Relaxed structures from a DFT study of an N vacancy in a stack of amorphous HfO2 between TiN(111) electrodes with 5.2 more O per nm²

They can include metastable forms and reference structures, such as a clean host or a free molecule. Learned potentials proposed many of the starting structures, and made any amorphous part.

A periodic cell (Hf53N44O118Ti60), relaxed in r2SCAN:
275
Lattice="10.79 0 0 0.415 10.782 0 -0.3295 0.1799 26.0816" pbc="T T T"
Ti 8 1.759 0.043
Ti 8.871 4.62 0.007
Ti 7.58 9.722 0.048
Ti 5.881 3.931 0.08
Ti 6.667 6.76 0.055
Ti 4.71 8.946 0.063
N 8.438 0.088 1.136
N 0.511 0.798 1.121
N 3.391 1.51 1.125
N 6.309 2.22 1.13
N 1.326 3.686 1.095
N 4.206 4.418 1.095
N 7.167 5.096 1.142
N 10.056 5.836 1.131
N 2.177 6.563 1.091
N 7.966 7.995 1.125
N 10.877 8.7 1.087
N 2.998 9.464 1.093
N 9.222 2.965 1.157
N 5.062 7.281 1.182
N 5.925 10.174 1.152
Ti 6.735 0.566 2.345
Ti 9.646 1.27 2.313
Ti 1.741 1.996 2.312
Ti 4.657 2.718 2.313
Ti 7.553 3.44 2.337
Ti 10.468 4.172 2.321
Ti 2.581 4.887 2.287
Ti 5.463 5.597 2.33
Ti 8.397 6.312 2.32
Ti 0.498 7.047 2.28
Ti 3.415 7.749 2.308
Ti 6.329 8.477 2.345
Ti 9.237 9.197 2.334
Ti 1.338 9.923 2.311
Ti 4.242 10.638 2.316
N 2.165 0.335 3.572
N 5.074 1.046 3.589
N 7.986 1.769 3.602
N 0.092 2.48 3.576
N 2.99 3.2 3.563
N 5.901 3.912 3.583
N 8.814 4.633 3.591
N 0.916 5.359 3.56
N 3.818 6.082 3.567
N 6.73 6.784 3.581
N 9.635 7.519 3.565
N 1.759 8.239 3.559
N 4.659 8.973 3.583
N 7.579 9.669 3.594
N 10.467 10.387 3.582
Ti 8.388 0.143 4.811
Ti 0.487 0.788 4.844
Ti 4.243 4.401 4.805
Ti 7.163 5.131 4.837
Ti 10.037 5.856 4.835
Ti 2.153 6.549 4.794
Ti 5.071 7.29 4.841
Ti 7.938 7.957 4.795
Ti 10.938 8.699 4.777
Ti 3.002 9.448 4.847
Ti 3.416 1.511 4.863
Ti 6.315 2.238 4.865
Ti 9.231 2.946 4.863
Ti 1.337 3.667 4.85
Ti 5.933 10.157 4.856
N 6.762 0.561 6.03
N 1.751 2.009 6.045
N 4.661 2.7 6.033
N 2.553 4.874 5.965
N 5.507 5.622 5.992
N 8.398 6.317 6.028
N 0.485 7.061 5.977
N 3.414 7.771 6.028
N 1.309 9.889 6.043
N 9.638 1.278 6.059
N 7.573 3.442 6.068
N 10.474 4.159 6.068
N 6.335 8.48 6.062
N 4.251 10.649 6.072
Ti 2.118 0.312 7.144
Ti 3.043 3.276 7.139
Ti 5.838 3.951 7.147
Ti 0.925 5.444 7.127
Ti 3.802 6.01 7.061
Ti 9.608 7.634 7.077
Ti 1.758 8.197 7.119
Ti 5.174 1.019 7.196
Ti 7.971 1.739 7.219
Ti 0.088 2.447 7.181
Ti 8.81 4.684 7.211
Ti 6.749 6.761 7.18
Ti 4.689 8.986 7.178
Ti 7.667 9.685 7.177
Ti 10.447 10.415 7.253
O 1.361 3.719 8.3
O 5.045 7.249 8.308
O 3.409 1.522 8.363
O 6.34 2.393 8.404
O 4.214 4.516 8.402
O 7.13 5.035 8.435
O 10.026 5.968 8.38
O 2.865 9.43 8.399
O 6.053 10.043 8.429
O 9.212 2.873 8.499
O 10.916 8.671 8.519
O 2.286 6.324 8.605
O 8.11 8.14 8.627
O 8.49 0.143 8.705
O 0.436 0.685 8.733
Hf 3.996 6.546 9.835
Hf 9.837 7.425 9.861
Hf 1.476 9.805 9.891
Hf 6.807 3.727 10.021
Hf 9.574 1.556 10.056
Hf 1.325 4.527 10.095
Hf 7.082 9.351 10.108
Hf 3.622 1.402 10.26
O 0.013 3.135 10.626
O 5.378 5.236 10.734
O 7.709 2.001 10.767
O 5.11 2.647 10.84
O 0.286 6.123 10.791
O 2.919 7.984 10.81
O 5.571 10.841 10.842
O 5.633 8.118 10.853
O 3.054 10.586 10.906
O 2.502 2.946 11.103
O 8.194 5.013 11.145
O 0.322 8.632 11.116
O 8.378 7.864 11.23
O 0.166 0.551 11.449
O 2.772 5.492 11.366
Hf 4.374 9.291 11.946
O 7.859 10.27 11.857
Hf 6.293 1.313 12.149
Hf 4.153 4.045 12.157
Hf 6.72 6.028 12.18
Hf 1.432 7.119 12.172
Hf 0.824 2.696 12.577
O 9.474 2.459 12.666
O 0.319 4.597 12.874
Hf 9.065 4.433 12.987
O 2.438 8.935 12.986
Hf 8.787 8.84 13.08
O 2.294 1.152 13.189
O 5.305 10.594 13.34
O 4.81 2.481 13.427
O 5.201 5.278 13.382
O 10.534 7.67 13.431
Hf 1.218 10.558 13.351
O 4.754 7.98 13.502
O 7.393 7.397 13.58
O 10.004 10.412 13.741
O 2.644 3.811 13.761
O 6.983 1.413 14.121
O 2.01 6.596 14.173
O 0.306 1.647 14.427
Hf 6.316 3.72 14.406
Hf 9.09 1.486 14.506
O 8.419 3.438 14.712
Hf 3.198 2.069 14.788
O 9.346 5.659 14.797
Hf 3.236 8.225 14.837
O 7.8 9.573 14.882
Hf 6.132 10.806 15.115
Hf 6.166 7.359 15.176
O 2.001 9.887 15.202
Hf 0.096 6.757 15.334
Hf 2.873 4.985 15.532
O 6.656 5.464 15.648
O 4.6 3.84 15.66
O 4.233 6.628 15.671
O 5.109 9.089 15.786
O 4.247 0.983 16.1
O 10.26 8.557 16.11
O 0.99 5.112 16.276
O 2.338 2.85 16.399
Hf 8.531 4.655 16.441
O 8.779 1.017 16.496
O 1.859 7.503 16.526
O 6.982 3.192 16.723
Hf 8.705 9.711 16.833
O 7.244 8.076 16.927
Hf 1.235 9.413 17.015
O 9.897 3.351 17.296
O 6.872 10.755 17.261
O 9.775 6.119 17.394
Hf 5.468 4.68 17.527
O 3.389 5.117 17.572
O 1.576 0.471 17.664
O 3.379 9.041 17.727
Hf 5.441 9.201 17.949
O 10.431 10.316 17.918
O 7.362 5.353 17.972
Hf 10.521 1.531 18.06
Hf 3.158 1.871 18.128
Hf 7.131 1.821 18.231
Hf 3.034 7.017 18.228
O 5.145 2.765 18.282
Hf 0.401 4.724 18.271
O 5.113 7.093 18.252
Hf 8.254 7.053 18.568
O 8.587 9.118 18.83
O 1.075 2.827 18.994
O 1.208 8.674 18.994
O 4.554 10.846 18.98
O 8.977 1.624 19.327
O 1.599 5.979 19.372
Hf 2.655 10.139 19.555
O 7.229 3.377 19.739
O 5.115 5.025 19.747
O 6.249 1.096 19.91
O 9.849 4.655 19.862
O 5.952 8.845 19.909
Hf 10.284 9.431 19.946
O 3.386 2.738 20.004
O 0.48 0.344 20.074
O 3.429 7.824 20.145
O 7.482 6.606 20.315
Hf 5.323 3.061 20.456
Hf 5.37 6.846 20.552
Hf 1.763 1.915 20.902
Hf 8.861 3.131 20.868
Hf 5.564 10.594 20.987
Hf 9.464 6.332 21.157
O 0.065 7.843 21.187
Hf 1.924 6.799 21.258
O 3.219 10.818 21.485
O -0.092 2.613 21.855
O 4.917 1.593 22.018
O 3.651 6.036 21.98
O 10.066 10.196 22
O 8.495 4.717 22.172
O 0.594 5.518 22.167
O 7.298 10.23 22.2
O 7.755 2.095 22.36
O 2.493 3.321 22.434
O 5.608 4.055 22.403
O 6.215 6.821 22.462
O 5.04 9.127 22.47
O 8.843 7.645 22.617
O 1.876 8.411 22.553
Hf 8.45 0.42 23.225
Hf 7.036 8.508 23.2
Hf 10.694 8.574 23.25
Hf 0.675 3.798 23.338
Hf 3.764 4.629 23.377
Hf 7.075 5.275 23.445
Hf 3.333 9.527 23.352
Hf 5.951 2.257 23.549
O 8.885 9.441 24.497
O 2.184 4.999 24.646
O 0.957 9.944 24.616
O 6.588 0.698 24.689
O 4.355 2.952 24.71
O 7.15 3.618 24.744
O 5.163 5.622 24.707
O 9.294 1.413 24.802
O 1.31 2.312 24.773
O 10.135 4.317 24.805
O 7.938 6.489 24.819
O 0.133 7.265 24.79
O 3.225 8.056 24.812
O 3.894 10.808 24.807
O 6.082 8.647 24.939
Ti 1.798 0.569 26
Ti 0.567 5.583 26.041
Ti 3.528 6.345 26.042
Ti 1.45 8.425 26.05
Ti 4.697 1.211 26.075
Ti 10.523 2.632 26.072
Ti 2.644 3.327 26.066
Ti 9.279 7.636 26.071
Ti 10.208 10.565 26.058
